Relaxed structures: Cs2GeF2Cl4

Biaxial strain was applied to Cs2GeF2Cl4 in the (001) plane. Positive strain is tensile. Indices refer to the conventional cell of the ordered crystal (I4/mmm). The atoms and the rest of the lattice relaxed, so that the only stress is the imposed one.

Cs2GeF2Cl4 (I4/mmm), +1% biaxial strain in the (001) plane, relaxed in r2SCAN (our DFT code):
{"group": "I4/mmm", "cell": {"a": 7.125, "c": 10.209}, "sites": [["Cl", "8h", 0.2296, 0.2296, 0], ["Cs", "4d", 0, 0.5, 0.25], ["F", "4e", 0, 0, 0.1761], ["Ge", "2a", 0, 0, 0]]}

Cs2GeF2Cl4 (I4/mmm), +1% biaxial strain in the (001) plane, relaxed in PBEsol (our DFT code):
{"group": "I4/mmm", "cell": {"a": 7.082, "c": 10.046}, "sites": [["Cl", "8h", 0.2307, 0.2307, 0], ["Cs", "4d", 0, 0.5, 0.25], ["F", "4e", 0, 0, 0.1803], ["Ge", "2a", 0, 0, 0]]}

Cs2GeF2Cl4 (I4/mmm), +1% biaxial strain in the (001) plane, relaxed in LDA (CP2K):
{"group": "I4/mmm", "cell": {"a": 6.77, "c": 9.959}, "sites": [["Cl", "8h", 0.2388, 0.2388, 0], ["Cs", "4d", 0, 0.5, 0.25], ["F", "4e", 0, 0, 0.1804], ["Ge", "2a", 0, 0, 0]]}

Cs2GeF2Cl4 (I4/mmm), +2% biaxial strain in the (001) plane, relaxed in r2SCAN (our DFT code):
{"group": "I4/mmm", "cell": {"a": 7.196, "c": 10.129}, "sites": [["Cl", "8h", 0.2276, 0.2276, 0], ["Cs", "4d", 0, 0.5, 0.25], ["F", "4e", 0, 0, 0.1772], ["Ge", "2a", 0, 0, 0]]}

Cs2GeF2Cl4 (I4/mmm), +2% biaxial strain in the (001) plane, relaxed in PBEsol (our DFT code):
{"group": "I4/mmm", "cell": {"a": 7.152, "c": 9.967}, "sites": [["Cl", "8h", 0.2287, 0.2287, 0], ["Cs", "4d", 0, 0.5, 0.25], ["F", "4e", 0, 0, 0.1814], ["Ge", "2a", 0, 0, 0]]}

Cs2GeF2Cl4 (I4/mmm), +2% biaxial strain in the (001) plane, relaxed in LDA (CP2K):
{"group": "I4/mmm", "cell": {"a": 6.837, "c": 9.887}, "sites": [["Cl", "8h", 0.2368, 0.2368, 0], ["Cs", "4d", 0, 0.5, 0.25], ["F", "4e", 0, 0, 0.1813], ["Ge", "2a", 0, 0, 0]]}

Cs2GeF2Cl4 (I4/mmm), +3% biaxial strain in the (001) plane, relaxed in r2SCAN (our DFT code):
{"group": "I4/mmm", "cell": {"a": 7.267, "c": 10.047}, "sites": [["Cl", "8h", 0.2256, 0.2256, 0], ["Cs", "4d", 0, 0.5, 0.25], ["F", "4e", 0, 0, 0.1784], ["Ge", "2a", 0, 0, 0]]}

Cs2GeF2Cl4 (I4/mmm), +3% biaxial strain in the (001) plane, relaxed in PBEsol (our DFT code):
{"group": "I4/mmm", "cell": {"a": 7.222, "c": 9.888}, "sites": [["Cl", "8h", 0.2267, 0.2267, 0], ["Cs", "4d", 0, 0.5, 0.25], ["F", "4e", 0, 0, 0.1826], ["Ge", "2a", 0, 0, 0]]}

Cs2GeF2Cl4 (I4/mmm), +3% biaxial strain in the (001) plane, relaxed in LDA (CP2K):
{"group": "I4/mmm", "cell": {"a": 6.904, "c": 9.8}, "sites": [["Cl", "8h", 0.2348, 0.2348, 0], ["Cs", "4d", 0, 0.5, 0.25], ["F", "4e", 0, 0, 0.1826], ["Ge", "2a", 0, 0, 0]]}

Cs2GeF2Cl4 (I4/mmm), +3% biaxial strain in the (001) plane, other dimensions held, relaxed in r2SCAN (our DFT code):
{"group": "I4/mmm", "cell": {"a": 7.267, "c": 10.288}, "sites": [["Cl", "8h", 0.2256, 0.2256, 0], ["Cs", "4d", 0, 0.5, 0.25], ["F", "4e", 0, 0, 0.1745], ["Ge", "2a", 0, 0, 0]]}

Cs2GeF2Cl4 (I4/mmm), +3% biaxial strain in the (001) plane, other dimensions held, relaxed in PBEsol (our DFT code):
{"group": "I4/mmm", "cell": {"a": 7.222, "c": 10.123}, "sites": [["Cl", "8h", 0.2266, 0.2266, 0], ["Cs", "4d", 0, 0.5, 0.25], ["F", "4e", 0, 0, 0.1786], ["Ge", "2a", 0, 0, 0]]}

Cs2GeF2Cl4 (I4/mmm), +3% biaxial strain in the (001) plane, other dimensions held, relaxed in LDA (CP2K):
{"group": "I4/mmm", "cell": {"a": 6.904, "c": 10.037}, "sites": [["Cl", "8h", 0.2348, 0.2348, 0], ["Cs", "4d", 0, 0.5, 0.25], ["F", "4e", 0, 0, 0.1786], ["Ge", "2a", 0, 0, 0]]}
